Relaxed surfaces of NiZn2Ir2GeSb (P4/nmm)

Miller indices refer to the conventional cell with roughly a = 4.3 Å, c = 11.5 Å. A slab's termination, or an adsorbate's site, needn't be the most stable one. Unless it was free, the lattice is the bulk crystal's, which may come from another functional.

A (001) slab (2 Ge, 4 Ir, 2 Ni, 2 Sb and 4 Zn atoms), relaxed in r2SCAN:
14
Lattice="4.2039 0 0 0 4.2039 0 0 0 23.7384" pbc="T T F"
Sb 0 2.102 7.164
Ge 2.102 0 7.351
Ir 0 0 8.92
Ir 2.102 2.102 8.92
Zn 2.102 0 10.524
Zn 0 2.102 10.522
Ni 0 0 11.869
Ni 2.102 2.102 11.869
Zn 2.102 0 13.216
Zn 0 2.102 13.215
Ir 0 0 14.819
Ir 2.102 2.102 14.819
Ge 0 2.102 16.387
Sb 2.102 0 16.575

A (001) slab with H added as an adsorbate (8 Ge, 1 H, 16 Ir, 8 Ni, 8 Sb and 16 Zn atoms), relaxed in r2SCAN with the first 32 atoms held:
57
Lattice="8.4079 0 0 0 8.4079 0 0 0 23.7384" pbc="T T F"
Sb 0 2.102 5.914
Sb 4.204 2.102 5.914
Sb 0 6.306 5.914
Sb 4.204 6.306 5.914
Ge 2.102 0 6.101
Ge 6.306 0 6.101
Ge 2.102 4.204 6.101
Ge 6.306 4.204 6.101
Ir 0 0 7.67
Ir 4.204 0 7.67
Ir 2.102 2.102 7.67
Ir 6.306 2.102 7.67
Ir 0 4.204 7.67
Ir 4.204 4.204 7.67
Ir 2.102 6.306 7.67
Ir 6.306 6.306 7.67
Zn 2.102 0 9.274
Zn 6.306 0 9.274
Zn 0 2.102 9.272
Zn 4.204 2.102 9.272
Zn 2.102 4.204 9.274
Zn 6.306 4.204 9.274
Zn 0 6.306 9.272
Zn 4.204 6.306 9.272
Ni 0 0 10.619
Ni 4.204 0 10.619
Ni 2.102 2.102 10.619
Ni 6.306 2.102 10.619
Ni 0 4.204 10.619
Ni 4.204 4.204 10.619
Ni 2.102 6.306 10.619
Ni 6.306 6.306 10.619
Zn 0 2.102 11.936
Zn 2.101 0.001 11.964
Zn 6.307 0.001 11.964
Zn 4.204 2.102 11.951
Zn 2.101 4.203 11.964
Zn 6.307 4.203 11.964
Zn 0 6.306 11.951
Zn 4.204 6.306 11.971
Ir 4.204 0.011 13.575
Ir 2.124 2.102 13.595
Ir 6.284 2.102 13.595
Ir 0 4.226 13.595
Ir 4.204 4.193 13.575
Ir 2.091 6.306 13.575
Ir 6.317 6.306 13.575
Ir 0 8.386 13.595
Ge 0 2.102 14.848
Ge 4.204 6.306 15.135
Ge 4.204 2.102 15.207
Ge 0 6.306 15.207
Sb 2.131 4.233 15.333
Sb 6.276 4.233 15.333
Sb 2.131 8.378 15.333
Sb 6.276 8.378 15.333
H 0 2.102 16.387

A (001) slab with CO added as an adsorbate (1 C, 8 Ge, 16 Ir, 8 Ni, 1 O, 8 Sb and 16 Zn atoms), relaxed in r2SCAN with the first 32 atoms held:
58
Lattice="8.4079 0 0 0 8.4079 0 0 0 23.7384" pbc="T T F"
Sb 0 2.102 5.914
Sb 4.204 2.102 5.914
Sb 0 6.306 5.914
Sb 4.204 6.306 5.914
Ge 2.102 0 6.101
Ge 6.306 0 6.101
Ge 2.102 4.204 6.101
Ge 6.306 4.204 6.101
Ir 0 0 7.67
Ir 4.204 0 7.67
Ir 2.102 2.102 7.67
Ir 6.306 2.102 7.67
Ir 0 4.204 7.67
Ir 4.204 4.204 7.67
Ir 2.102 6.306 7.67
Ir 6.306 6.306 7.67
Zn 2.102 0 9.274
Zn 6.306 0 9.274
Zn 0 2.102 9.272
Zn 4.204 2.102 9.272
Zn 2.102 4.204 9.274
Zn 6.306 4.204 9.274
Zn 0 6.306 9.272
Zn 4.204 6.306 9.272
Ni 0 0 10.619
Ni 4.204 0 10.619
Ni 2.102 2.102 10.619
Ni 6.306 2.102 10.619
Ni 0 4.204 10.619
Ni 4.204 4.204 10.619
Ni 2.102 6.306 10.619
Ni 6.306 6.306 10.619
Zn 2.102 0 11.968
Zn 6.306 0.001 11.968
Zn -0.001 2.102 11.966
Zn 4.205 2.102 11.966
Zn 2.102 4.204 11.967
Zn 6.306 4.203 11.967
Zn 0 6.306 11.965
Zn 4.204 6.306 11.965
Ir 0 0 13.57
Ir 4.204 0 13.57
Ir 2.102 2.102 13.57
Ir 6.306 2.101 13.574
Ir 0.001 4.204 13.569
Ir 4.203 4.204 13.569
Ir 2.102 6.306 13.57
Ir 6.306 6.306 13.567
Ge 0 2.102 15.143
Ge 4.204 2.102 15.143
Ge 0 6.307 15.14
Ge 4.204 6.307 15.14
Sb 2.102 0.001 15.325
Sb 2.102 4.203 15.325
Sb 6.306 4.207 15.322
Sb 6.306 8.405 15.33
C 6.306 2.25 18.836
O 6.306 3.136 19.532
